Relaxed crystal structures

Y2ScIn (P21/m), relaxed in r2SCAN:
{"group": "P2_1/m", "cell": {"a": 6.607, "b": 5.246, "c": 6.577, "beta": 101}, "sites": [["Y", "2e", 0.0683, 0.25, 0.3342], ["Y", "2e", 0.2952, 0.25, 0.8682], ["Sc", "2e", 0.5852, 0.25, 0.4186], ["In", "2e", 0.7716, 0.25, 0.8687]]}

Sc3Rh2In3 (P-62m), relaxed in r2SCAN:
{"group": "P-62m", "cell": {"a": 7.398, "c": 3.333}, "sites": [["Sc", "3f", 0.4221, 0, 0], ["Rh", "2d", "1/3", "2/3", 0.5], ["In", "3g", 0.7645, 0, 0.5]]}

Sc5Co2In4 (Pbam), relaxed in r2SCAN:
{"group": "Pbam", "cell": {"a": 7.586, "b": 17.344, "c": 3.301}, "sites": [["Sc", "2a", 0, 0, 0], ["Sc", "4g", 0.1254, 0.4119, 0], ["Sc", "4g", 0.244, 0.7216, 0], ["Co", "4h", 0.0371, 0.306, 0.5], ["In", "4h", 0.0677, 0.8475, 0.5], ["In", "4h", 0.2007, 0.5691, 0.5]]}

ScCuIn2 (I4/mmm), relaxed in r2SCAN:
{"group": "I4/mmm", "cell": {"a": 4.445, "c": 15.712}, "sites": [["Sc", "4e", 0, 0, 0.1372], ["Cu", "4d", 0, 0.5, 0.25], ["In", "4c", 0, 0.5, 0], ["In", "4e", 0, 0, 0.3465]]}

Sc3Rh2In3 (Cmcm), relaxed in r2SCAN:
{"group": "Cmcm", "cell": {"a": 4.553, "b": 10.426, "c": 13.843}, "sites": [["Sc", "8f", 0, 0.4457, 0.1151], ["Sc", "4c", 0, 0.1624, 0.25], ["Rh", "8f", 0, 0.6868, 0.1261], ["In", "8f", 0, 0.1445, 0.0272], ["In", "4c", 0, 0.8785, 0.25]]}

ScCuIn2 (Cmcm), relaxed in r2SCAN:
{"group": "Cmcm", "cell": {"a": 4.257, "b": 10.369, "c": 7.145}, "sites": [["Sc", "4c", 0, 0.0729, 0.25], ["Cu", "4c", 0, 0.7912, 0.25], ["In", "8f", 0, 0.364, 0.0456]]}

Y2ScIn (Cmcm), relaxed in r2SCAN:
{"group": "Cmcm", "cell": {"a": 6.829, "b": 11.596, "c": 5.498}, "sites": [["Y", "8g", 0.2538, 0.091, 0.25], ["Sc", "4c", 0, 0.8323, 0.25], ["In", "4c", 0, 0.3329, 0.25]]}
